Relaxed surfaces of SrAg2Al3 (P6/mmm)

Miller indices refer to the conventional cell with roughly a = 5.7 Å, c = 4.4 Å. A slab's termination, or an adsorbate's site, needn't be the most stable one. Unless it was free, the lattice is the bulk crystal's, which may come from another functional.

A (10-10) slab (4 Ag, 6 Al and 2 Sr atoms), relaxed in RPBE with the first 6 atoms held:
12
Lattice="4.4823 0 0 0 5.7318 0 0 0 23.6731" pbc="T T F"
Ag 0 2.866 6.623
Ag 0 0 7.159
Al 2.241 1.44 7.352
Al 2.241 4.292 7.352
Al 2.241 0 9.759
Sr 0 2.866 9.759
Ag 0 0 11.462
Al 2.241 1.405 12.281
Al 2.241 4.327 12.281
Ag 0 2.866 13.078
Al 2.241 2.866 14.678
Sr 0 0 14.813

A (10-10) slab with CO2H added as an adsorbate (8 Ag, 12 Al, 1 C, 1 H, 2 O and 4 Sr atoms), relaxed in RPBE with the first 12 atoms held:
28
Lattice="4.4823 5.7318 0 -4.4823 5.7318 0 0 0 23.6731" pbc="T T F"
Ag 0 2.866 6.623
Ag 0 8.598 6.623
Ag 0 0 7.159
Ag 0 5.732 7.159
Al -2.241 4.292 7.352
Al 2.241 4.292 7.352
Al -2.241 7.171 7.352
Al 2.241 7.171 7.352
Sr 0 2.866 9.759
Al -2.241 5.732 9.759
Al 2.241 5.732 9.759
Sr 0 8.598 9.759
Ag 0.021 5.706 11.504
Ag 4.463 5.708 11.503
Al -2.241 4.276 12.16
Al -2.24 7.077 12.205
Al 2.241 4.303 12.297
Al 2.24 7.18 12.29
Ag -0.031 2.854 13.133
Ag 0.033 8.59 13.134
Al -2.241 8.395 14.566
Al -2.237 3.051 14.723
Sr 0.101 5.712 14.879
Sr 4.379 5.71 14.878
O 2.235 6.212 16.308
C 2.232 7.493 16.351
H -2.274 3.232 17.551
O 2.205 7.987 17.633

A (10-10) slab with CO2H added as an adsorbate (8 Ag, 12 Al, 1 C, 1 H, 2 O and 4 Sr atoms), relaxed in RPBE with the first 12 atoms held:
28
Lattice="4.4823 5.7318 0 -4.4823 5.7318 0 0 0 23.6731" pbc="T T F"
Ag 0 2.866 6.623
Ag 0 8.598 6.623
Ag 0 0 7.159
Ag 0 5.732 7.159
Al -2.241 4.292 7.352
Al 2.241 4.292 7.352
Al -2.241 7.171 7.352
Al 2.241 7.171 7.352
Sr 0 2.866 9.759
Al -2.241 5.732 9.759
Al 2.241 5.732 9.759
Sr 0 8.598 9.759
Ag -4.469 5.742 11.488
Ag -0.014 5.754 11.489
Al 2.233 4.386 12.245
Al 2.239 7.19 12.183
Al -2.236 4.292 12.318
Al -2.241 7.125 12.289
Ag -0.023 2.856 13.113
Ag 0.011 8.626 13.118
Al 2.22 2.954 14.583
Al 2.232 8.481 14.707
Sr 0.031 5.803 14.842
Sr 4.466 5.718 14.88
C -2.077 4.112 16.256
H -0.272 3.455 16.606
O -2.888 4.986 16.642
O -0.814 4.221 16.912

A (10-10) slab with CO2H added as an adsorbate (8 Ag, 12 Al, 1 C, 1 H, 2 O and 4 Sr atoms), relaxed in RPBE with the first 12 atoms held:
28
Lattice="4.4823 5.7318 0 -4.4823 5.7318 0 0 0 23.6731" pbc="T T F"
Ag 0 2.866 6.623
Ag 0 8.598 6.623
Ag 0 0 7.159
Ag 0 5.732 7.159
Al -2.241 4.292 7.352
Al 2.241 4.292 7.352
Al -2.241 7.171 7.352
Al 2.241 7.171 7.352
Sr 0 2.866 9.759
Al -2.241 5.732 9.759
Al 2.241 5.732 9.759
Sr 0 8.598 9.759
Ag -4.463 5.732 11.489
Ag -0.018 5.732 11.488
Al 2.242 4.343 12.18
Al 2.242 7.124 12.177
Al -2.24 4.331 12.294
Al -2.24 7.135 12.293
Ag 0.001 2.867 13.075
Ag 0.001 8.599 13.076
Al 2.242 3.005 14.548
Al 2.243 8.457 14.547
Sr -4.45 5.732 14.972
Sr -0.027 5.733 14.971
O -3.354 5.732 17.117
O -1.092 5.734 17.134
C -2.227 5.733 17.699
H -2.236 5.734 18.811
